Relaxed structures: P63/mmc Hf2S(0001) on C2/c Ta2O5(111)

10 cells of Hf2S(0001) on 2 of Ta2O5(111), with [11-20] along [1-10]; the film is strained by +4.0% and −1.9% in the plane and −0.7% along its normal. The learned potential PET-MAD placed the film on the substrate, for up to three pairs of terminations. DFT then relaxed up to 6 Å on each side of the interface, with the rest of the substrate held and the rest of the film rigid, and the same atoms of each slab alone.

The interface (40 Hf, 120 O, 20 S and 48 Ta atoms), relaxed in r2SCAN+rVV10:
228
Lattice="6.841 0 0 -0.8676 14.6405 0 0 0 44.8" pbc="T T F"
O -0.031 6.255 7.226
O -0.464 13.575 7.226
O 2.839 6.934 7.368
O 2.406 14.255 7.368
O -0.086 2.358 7.656
O -0.52 9.678 7.656
O 1.905 4.12 7.841
O 1.471 11.441 7.841
O 4.901 4.379 8
Ta 0.033 4.457 8.034
O 4.467 11.699 8
Ta -0.401 11.777 8.034
Ta 0.146 0.578 8.179
Ta -0.288 7.899 8.179
O 3.639 2.031 8.673
O 3.205 9.352 8.673
Ta 3.546 0.095 9.009
Ta 3.426 3.82 9.018
Ta 3.112 7.415 9.009
Ta 2.992 11.14 9.018
O 5.511 0.101 9.12
O 5.077 7.421 9.12
O 1.539 0.635 9.4
O 1.106 7.955 9.4
O 0.149 4.944 9.75
O -0.285 12.264 9.75
O 2.741 5.662 9.928
O 2.307 12.982 9.928
O 1.956 3.201 10.571
O 1.522 10.521 10.571
O 4.515 3.847 10.713
O 4.081 11.167 10.713
O 3.565 0.957 11.186
O 3.131 8.278 11.186
Ta 1.607 1.492 11.447
O 6.51 1.545 11.41
Ta 1.417 5.087 11.42
Ta 1.173 8.813 11.447
O 6.076 8.866 11.41
Ta 0.983 12.407 11.42
O 1.004 6.838 11.772
O 0.57 14.158 11.772
O 4.975 6.304 11.998
O 4.541 13.624 11.998
Ta 5.091 0.754 12.411
O -0.039 4.292 12.384
Ta 4.903 4.379 12.429
Ta 4.657 8.074 12.411
O -0.472 11.612 12.384
Ta 4.469 11.7 12.429
O 2.853 4.939 12.73
O 2.419 12.259 12.73
O 1.89 2.042 13.147
O 1.457 9.362 13.147
O 4.461 2.63 13.277
O 4.027 9.95 13.277
O 3.679 0.176 13.906
O 3.245 7.496 13.906
O 6.249 0.764 14.036
O 5.815 8.084 14.036
O 4.853 5.187 14.452
O 4.419 12.508 14.452
Ta 3.056 2.04 14.747
Ta 2.823 5.728 14.717
O 0.914 5.825 14.73
Ta 2.622 9.361 14.747
Ta 2.39 13.049 14.717
O 0.48 13.145 14.73
O 2.722 3.805 15.17
O 2.288 11.125 15.17
O -0.146 3.226 15.313
O -0.58 10.546 15.313
Ta 6.361 4.99 15.737
Ta 5.927 12.31 15.737
O 1.661 1.205 15.753
Ta 6.593 1.302 15.766
O 1.227 8.526 15.753
Ta 6.159 8.622 15.766
O 4.563 1.843 16.031
O 4.129 9.163 16.031
O 3.167 6.266 16.448
O 2.733 13.587 16.448
O 5.737 6.854 16.577
O 5.304 14.175 16.577
O 4.956 4.4 17.207
O 4.522 11.721 17.207
O 0.685 4.988 17.336
O 0.251 12.309 17.336
O 6.564 2.091 17.753
O 6.13 9.412 17.753
Ta 4.534 2.632 18.017
O 2.625 2.729 18.031
Ta 4.332 6.265 18.047
O 2.191 10.049 18.031
Ta 4.1 9.953 18.017
Ta 3.899 13.585 18.047
O 4.432 0.709 18.471
O 3.999 8.029 18.471
O 1.564 0.13 18.614
O 1.13 7.45 18.614
Ta 1.23 1.894 19.037
Ta 0.796 9.214 19.037
O 2.938 5.43 19.054
Ta 1.029 5.527 19.067
Ta 0.595 12.847 19.067
O 2.504 12.75 19.054
O 5.84 6.067 19.331
O 5.406 13.388 19.331
O 4.878 3.171 19.748
O 4.444 10.491 19.748
O 0.607 3.759 19.878
O 0.173 11.079 19.878
O 6.666 1.304 20.507
O 6.233 8.625 20.507
O 2.396 1.893 20.637
O 1.962 9.213 20.637
O 1 6.316 21.054
O 0.566 13.636 21.054
Ta 6.054 3.183 21.345
Ta 5.824 6.85 21.297
O 3.923 6.971 21.307
Ta 5.377 14.173 21.298
O 3.473 14.272 21.285
Ta 5.642 10.492 21.352
O 5.721 4.947 21.775
O 2.351 11.655 21.844
O 5.302 12.247 21.779
O 2.799 4.346 21.855
Ta 2.703 2.434 22.343
O 4.621 2.402 22.313
Ta 2.547 6.109 22.312
Ta 2.092 13.433 22.324
O 4.272 9.682 22.431
Ta 2.347 9.774 22.353
O 0.701 2.962 22.692
O 0.309 10.251 22.716
O 6.577 0.065 23.078
O 6.124 7.452 23.062
O 2.304 0.666 23.209
O 1.929 7.972 23.183
O 3.336 13.283 23.743
O 1.137 5.551 23.8
O 3.669 6.008 23.914
O 0.664 12.833 23.896
O 2.723 3.313 24.317
O 2.428 10.425 24.318
O 5.779 4.059 24.53
Ta 0.509 7.372 24.545
O 4.648 1.29 24.641
Ta 0.427 11.008 24.649
Ta 0.85 0.101 24.652
Ta 0.786 3.806 24.68
Ta 4.382 3.001 25.249
Ta 4.263 10.609 25.231
O 0.695 1.919 25.259
O 0.255 9.059 25.363
Ta 3.457 14.206 25.419
Ta 4.087 6.755 25.573
O 4.361 8.683 25.696
O 6.119 6.536 25.819
O 5.878 11.728 25.779
O 3.44 12.25 25.938
O 5.389 14.269 25.938
O 1.54 14.443 25.856
O 2.05 7.245 25.987
O 0.975 4.593 26.509
O 4.118 4.791 26.539
O 1.177 10.914 26.695
Hf 1.178 8.857 27.504
Hf 6.033 5.638 27.723
Hf 2.473 5.763 27.682
Hf 0.789 2.884 27.797
Hf 4.522 9.01 27.826
Hf -0.482 11.677 27.807
Hf 2.836 11.684 27.781
Hf 2.601 0.2 27.925
Hf 5.715 0.173 27.986
Hf 4.191 3.033 28.027
Hf 4.302 6.834 30.077
Hf 0.863 6.883 30.055
Hf 0.638 1.022 30.224
Hf 2.419 3.938 30.197
Hf 5.923 3.914 30.218
Hf -0.573 9.784 30.159
Hf 2.737 9.761 30.16
Hf 4.634 12.701 30.166
Hf 1.234 12.755 30.194
Hf 4.049 1.047 30.351
S 0.771 4.941 31.913
S 4.189 4.929 31.902
S 2.634 7.812 31.863
S 6.054 7.822 31.872
S 4.52 10.746 31.891
S 1.102 10.762 31.917
S -0.451 13.684 31.931
S 2.975 13.67 31.945
S 2.299 1.999 31.97
S 5.772 1.997 31.975
Hf 0.582 1.012 33.656
Hf 4.003 1.012 33.656
Hf 2.461 3.94 33.656
Hf 5.881 3.94 33.656
Hf 0.919 6.868 33.656
Hf 4.34 6.868 33.656
Hf 2.798 9.796 33.656
Hf 6.218 9.796 33.656
Hf 1.256 12.724 33.656
Hf 4.677 12.724 33.656
Hf 2.279 0.039 36.06
Hf 5.699 0.039 36.06
Hf 0.737 2.967 36.06
Hf 4.158 2.967 36.06
Hf 2.616 5.895 36.06
Hf 6.037 5.895 36.06
Hf 1.074 8.823 36.06
Hf 4.495 8.823 36.06
Hf -0.467 11.751 36.06
Hf 2.953 11.751 36.06
S 2.441 1.999 37.574
S 5.861 1.999 37.574
S 0.899 4.927 37.574
S 4.319 4.927 37.574
S 2.778 7.855 37.574
S 6.198 7.855 37.574
S 1.236 10.783 37.574
S 4.657 10.783 37.574
S -0.306 13.711 37.574
S 3.115 13.711 37.574

The strained slab of P63/mmc Hf2S(0001) alone (40 Hf and 20 S atoms), relaxed in r2SCAN+rVV10:
60
Lattice="6.841 0 0 -0.8676 14.6405 0 0 0 23.04" pbc="T T F"
Hf 2.281 0.096 6.633
Hf 0.732 3.01 6.63
Hf 6.045 5.934 6.631
Hf 4.489 8.881 6.631
Hf 2.957 11.783 6.63
Hf 3.948 2.854 6.672
Hf 2.393 5.779 6.671
Hf 0.873 8.716 6.675
Hf 6.151 11.632 6.669
Hf 4.621 14.571 6.675
Hf 0.467 0.986 8.925
Hf 5.766 3.914 8.924
Hf 4.224 6.842 8.918
Hf 2.683 9.771 8.928
Hf 1.141 12.698 8.917
Hf 3.9 0.976 9.009
Hf 2.355 3.901 9.006
Hf 0.815 6.833 9.009
Hf 6.115 9.758 9.008
Hf 4.571 12.687 9.007
S 2.187 1.941 10.73
S 5.632 1.957 10.72
S 0.646 4.869 10.729
S 4.089 4.886 10.718
S 2.549 7.812 10.72
S 5.943 7.797 10.729
S 1.005 10.742 10.719
S 4.404 10.725 10.729
S -0.535 13.669 10.718
S 2.86 13.653 10.728
Hf 0.472 0.979 12.463
Hf 3.892 0.979 12.463
Hf 2.35 3.907 12.463
Hf 5.771 3.907 12.463
Hf 0.809 6.835 12.463
Hf 4.229 6.835 12.463
Hf 2.687 9.763 12.463
Hf 6.108 9.763 12.463
Hf 1.146 12.691 12.463
Hf 4.566 12.691 12.463
Hf 2.168 0.006 14.867
Hf 5.589 0.006 14.867
Hf 0.627 2.934 14.867
Hf 4.047 2.934 14.867
Hf 2.506 5.863 14.867
Hf 5.926 5.863 14.867
Hf 0.964 8.791 14.867
Hf 4.384 8.791 14.867
Hf -0.578 11.719 14.867
Hf 2.843 11.719 14.867
S 2.33 1.966 16.38
S 5.751 1.966 16.38
S 0.788 4.895 16.38
S 4.209 4.895 16.38
S 2.667 7.823 16.38
S 6.088 7.823 16.38
S 1.126 10.751 16.38
S 4.546 10.751 16.38
S -0.416 13.679 16.38
S 3.004 13.679 16.38
